Relaxed point defects in Fe3AlSi2 (P4/mmm)

Each is one defect in a periodic cell, named by the atoms that it adds and removes. Nearby atoms may have rearranged, and its site needn't be the most stable one. Unless it was free, the lattice is the bulk crystal's, which may come from another functional.

One interstitial Ne atom (Al12Fe36NeSi24), relaxed in r2SCAN with the lattice free:
73
Lattice="-5.552 -8.3298 0 -5.552 8.3298 0 5.552 0 -8.3968" pbc="T T T"
Fe 0.008 -2.786 -8.389
Fe 0.008 2.786 -8.389
Fe 0.008 0 -8.301
Si -1.466 -6.856 -7.041
Si -1.356 -4.179 -6.992
Si 1.372 -4.179 -6.992
Si -4.07 -1.474 -7.041
Si -1.373 -1.38 -6.97
Si 1.389 -1.38 -6.97
Si -1.373 1.38 -6.97
Si 1.389 1.38 -6.97
Si -4.07 1.474 -7.041
Si -1.356 4.179 -6.992
Si 1.372 4.179 -6.992
Si -1.466 6.856 -7.041
Fe -5.543 0 -6.182
Fe 0.008 -5.611 -5.707
Fe -2.804 -5.519 -5.73
Fe -2.732 -2.81 -5.73
Fe 0.008 -2.79 -5.718
Fe -2.813 0 -5.707
Fe 0.008 0 -5.675
Fe 2.829 0 -5.707
Fe -2.732 2.81 -5.73
Fe 0.008 2.79 -5.718
Fe -2.804 5.519 -5.73
Fe 0.008 5.611 -5.707
Al -4.171 -4.174 -4.198
Al -1.365 -4.156 -4.198
Al -7.112 -1.561 -4.198
Al -3.976 -1.56 -4.198
Al -1.358 -1.39 -4.198
Al 1.373 -1.39 -4.198
Ne -5.547 0 -4.198
Al -1.358 1.39 -4.198
Al 1.373 1.39 -4.198
Al -7.112 1.561 -4.198
Al -3.976 1.56 -4.198
Al -4.171 4.174 -4.198
Al -1.365 4.156 -4.198
Fe -5.544 -5.54 -2.679
Fe -2.804 -5.519 -2.667
Fe -2.732 -2.81 -2.667
Fe -5.544 -2.719 -2.69
Fe -8.275 0 -2.689
Fe -2.813 0 -2.689
Fe 0.008 0 -2.721
Fe -5.544 2.719 -2.69
Fe -2.732 2.81 -2.667
Fe -5.544 5.54 -2.679
Fe -2.804 5.519 -2.667
Fe -5.543 0 -2.215
Si -4.163 -6.95 -1.427
Si -6.908 -4.151 -1.405
Si -4.18 -4.151 -1.404
Si -7.018 -1.473 -1.356
Si -4.07 -1.474 -1.356
Si -1.373 -1.38 -1.427
Si -1.373 1.38 -1.427
Si -7.018 1.473 -1.356
Si -4.07 1.474 -1.356
Si -6.908 4.151 -1.405
Si -4.18 4.151 -1.404
Si -4.163 6.95 -1.427
Fe 0.008 0 -0.096
Fe -5.544 -5.543 -0.007
Fe -8.32 -2.797 0
Fe -2.768 -2.797 0
Fe -8.32 0 0
Fe -2.768 0 0
Fe -8.32 2.797 0
Fe -2.768 2.797 0
Fe -5.544 5.543 -0.007
